Relaxed structures from a DFT study of WF6 adsorbed on amorphous Si2N2O with 1.7 NH2, 3.4 OH and 3.4 NH per nm²

They can include metastable forms and reference structures, such as a clean host or a free molecule. Learned potentials proposed many of the starting structures, and made any amorphous part.

A slab (F6H24N38O18Si35W), relaxed in r2SCAN+rVV10 with the first 43 atoms held:
122
Lattice="10.922 0 0 0.0679 10.7905 0 0 0 33" pbc="T T F"
H 0.708 9.594 5
H 10.115 7.177 5.79
N 0.896 10.101 5.853
H 7.609 5.787 5.981
H 4.85 7.588 6.139
H 3.106 3.447 6.18
H 0.412 4.178 6.151
H 6.426 8.573 6.28
H 3.903 5.499 6.486
H 7.761 3.693 6.649
O 9.733 1.228 6.785
H 4.053 0.94 6.923
N 7.094 8.241 6.956
Si 10.594 10.637 6.956
N 2.712 3.195 7.079
Si 4.576 6.609 7.206
Si 7.427 6.565 7.23
Si 10.137 7.73 7.165
N 9.49 9.339 7.226
N 7.232 0.273 7.261
Si 1.631 9.395 7.302
H 3.095 9.39 7.338
N 7.762 3.068 7.436
Si 1.142 3.917 7.402
H 6.286 0.528 7.525
Si 8.35 1.5 7.583
N 0.922 7.84 7.628
Si 3.59 1.934 7.909
Si 7.85 9.495 7.861
N 6.018 6.035 8.082
N 8.939 6.819 8.06
N 0.775 10.541 8.269
N 3.588 7.161 8.469
O 0.424 2.97 8.571
N 1.164 5.246 8.554
Si 1.85 6.815 8.665
O 4.874 2.335 8.835
O 2.588 1.441 9.069
Si 8.107 3.356 9.133
N 8.503 1.684 9.304
N 9.365 4.446 9.44
Si 9.002 6.091 9.548
Si 0.161 4.258 9.594
Si 1.455 0.444 9.607
N 7.646 9.652 9.603
Si 6.16 5.466 9.73
N 6.686 3.829 9.956
Si 7.757 0.535 10.245
Si 3.827 7.172 10.188
Si 5.564 2.563 10.29
O 10.325 6.591 10.326
N 2.096 7.252 10.348
O 2.447 10.038 10.272
N 7.521 6.313 10.399
O 4.795 5.89 10.502
N 0.414 1.049 10.863
N 6.254 1.098 10.953
N 0.126 9.106 11.034
O 4.379 8.373 11.133
Si 1.796 8.783 11.062
O 4.598 3.351 11.308
N 0.429 4.016 11.326
Si 7.961 9.215 11.308
N 8.787 10.73 11.521
Si 10.43 7.654 11.568
Si 10.459 10.615 11.662
Si 0.826 2.398 11.874
Si 8.026 6.441 12.029
N 8.829 7.933 11.983
N 2.45 2.197 12.314
Si 5.912 0.169 12.436
N 6.621 9.317 12.39
Si 3.667 3.343 12.603
Si 3.966 8.97 12.65
N 8.992 5.142 12.73
Si 10.77 5.077 12.7
N 0.342 6.762 12.747
N 2.296 8.679 12.716
N 4.307 10.669 12.754
O 3.158 4.786 13.102
O 10.915 2.133 13.275
N 6.924 6.46 13.342
O 10.729 10.453 13.254
Si 3.221 1.097 13.423
O 6.606 0.997 13.67
O 6.696 3.704 13.683
Si 6.417 8.11 13.675
Si 7.677 4.968 13.844
Si 1.377 7.699 13.809
N 4.346 2.395 13.897
N 4.759 8.166 13.919
Si 0.291 0.818 14.233
N 0.584 4.561 14.164
Si 6.001 2.349 14.334
H 0.383 3.604 14.425
H 4.232 7.426 14.379
N 1.995 0.646 14.51
Si 2.236 4.993 14.469
N 2.355 6.654 14.767
O 0.644 8.638 14.912
O 7.268 8.651 14.97
H 2.267 10.745 15.224
H 3.284 3.323 15.448
H 10.789 8.317 15.393
N 8.269 4.795 15.547
O 10.4 1.041 15.598
H 9.29 4.852 15.602
O 2.804 4.123 15.713
H 2.318 6.918 15.745
H 7.929 3.888 15.92
H 9.972 0.284 16.03
N 6.423 2.372 15.991
F 9.198 7.336 16.046
H 7.89 5.576 16.144
H 6.743 1.488 16.377
H 5.79 2.813 16.645
F 9.52 9.526 16.569
W 7.843 8.591 16.724
F 7.065 6.764 16.751
F 7.486 10.455 16.868
F 6.126 8.726 17.454
F 8.422 8.18 18.433

A slab (F6H24N38O18Si35W), relaxed in r2SCAN+rVV10 with the first 43 atoms held:
122
Lattice="10.922 0 0 0.0679 10.7905 0 0 0 33" pbc="T T F"
H 0.708 9.594 5
H 10.115 7.177 5.79
N 0.896 10.101 5.853
H 7.609 5.787 5.981
H 4.85 7.588 6.139
H 3.106 3.447 6.18
H 0.412 4.178 6.151
H 6.426 8.573 6.28
H 3.903 5.499 6.486
H 7.761 3.693 6.649
O 9.733 1.228 6.785
H 4.053 0.94 6.923
N 7.094 8.241 6.956
Si 10.594 10.637 6.956
N 2.712 3.195 7.079
Si 4.576 6.609 7.206
Si 7.427 6.565 7.23
Si 10.137 7.73 7.165
N 9.49 9.339 7.226
N 7.232 0.273 7.261
Si 1.631 9.395 7.302
H 3.095 9.39 7.338
N 7.762 3.068 7.436
Si 1.142 3.917 7.402
H 6.286 0.528 7.525
Si 8.35 1.5 7.583
N 0.922 7.84 7.628
Si 3.59 1.934 7.909
Si 7.85 9.495 7.861
N 6.018 6.035 8.082
N 8.939 6.819 8.06
N 0.775 10.541 8.269
N 3.588 7.161 8.469
O 0.424 2.97 8.571
N 1.164 5.246 8.554
Si 1.85 6.815 8.665
O 4.874 2.335 8.835
O 2.588 1.441 9.069
Si 8.107 3.356 9.133
N 8.503 1.684 9.304
N 9.365 4.446 9.44
Si 9.002 6.091 9.548
Si 0.161 4.258 9.594
Si 1.457 0.441 9.608
N 7.653 9.66 9.612
Si 6.164 5.468 9.731
N 6.687 3.829 9.954
Si 3.832 7.175 10.186
Si 7.768 0.538 10.258
Si 5.567 2.568 10.289
O 10.336 6.609 10.289
N 2.101 7.255 10.346
O 2.449 10.034 10.267
N 7.524 6.31 10.395
O 4.797 5.892 10.5
N 0.434 1.041 10.888
N 6.269 1.113 10.976
O 4.388 8.377 11.132
Si 1.803 8.78 11.063
N 0.133 9.11 11.072
O 4.594 3.364 11.294
N 0.424 4.022 11.32
Si 7.959 9.209 11.32
N 8.797 10.729 11.539
Si 10.425 7.64 11.552
Si 10.466 10.615 11.683
Si 0.833 2.422 11.867
Si 8.013 6.411 12.038
N 8.827 7.917 11.976
N 2.451 2.238 12.334
Si 5.918 0.175 12.449
N 6.629 9.33 12.413
Si 3.686 3.377 12.604
Si 3.978 8.979 12.647
Si 10.75 5.073 12.714
N 0.365 6.743 12.704
N 2.305 8.679 12.714
N 4.303 10.685 12.744
N 8.989 5.15 12.754
O 3.202 4.828 13.112
O 10.899 2.149 13.259
N 6.889 6.453 13.308
O 10.718 10.472 13.313
Si 3.244 1.13 13.41
O 6.589 0.971 13.728
Si 6.434 8.089 13.7
O 6.8 3.695 13.82
Si 1.375 7.674 13.777
N 4.378 2.416 13.876
N 4.764 8.205 13.934
Si 7.707 5.041 13.984
N 0.633 4.564 14.142
Si 0.334 0.883 14.226
Si 6.029 2.368 14.37
H 4.228 7.459 14.373
N 2.018 0.67 14.513
Si 2.263 5.016 14.467
H 10.781 9.087 14.526
H 0.335 3.704 14.573
N 2.354 6.685 14.786
O 0.514 8.485 14.904
O 7.345 8.46 15.014
H 2.279 10.717 15.176
H 7.332 9.388 15.264
H 3.372 3.391 15.452
N 8.152 5.162 15.61
H 9.553 1.035 15.653
O 10.513 0.997 15.661
O 2.838 4.155 15.721
H 2.172 6.91 15.758
H 8.713 5.948 15.906
N 6.351 2.29 16.046
F 5.286 6.13 15.964
H 8.388 4.326 16.123
H 6.016 1.495 16.57
H 6.22 3.13 16.594
F 5.012 8.377 17.266
F 3.39 6.426 17.736
W 5.222 6.612 17.735
F 7.034 6.875 17.823
F 5.448 4.829 18.159
F 5.11 7.018 19.527
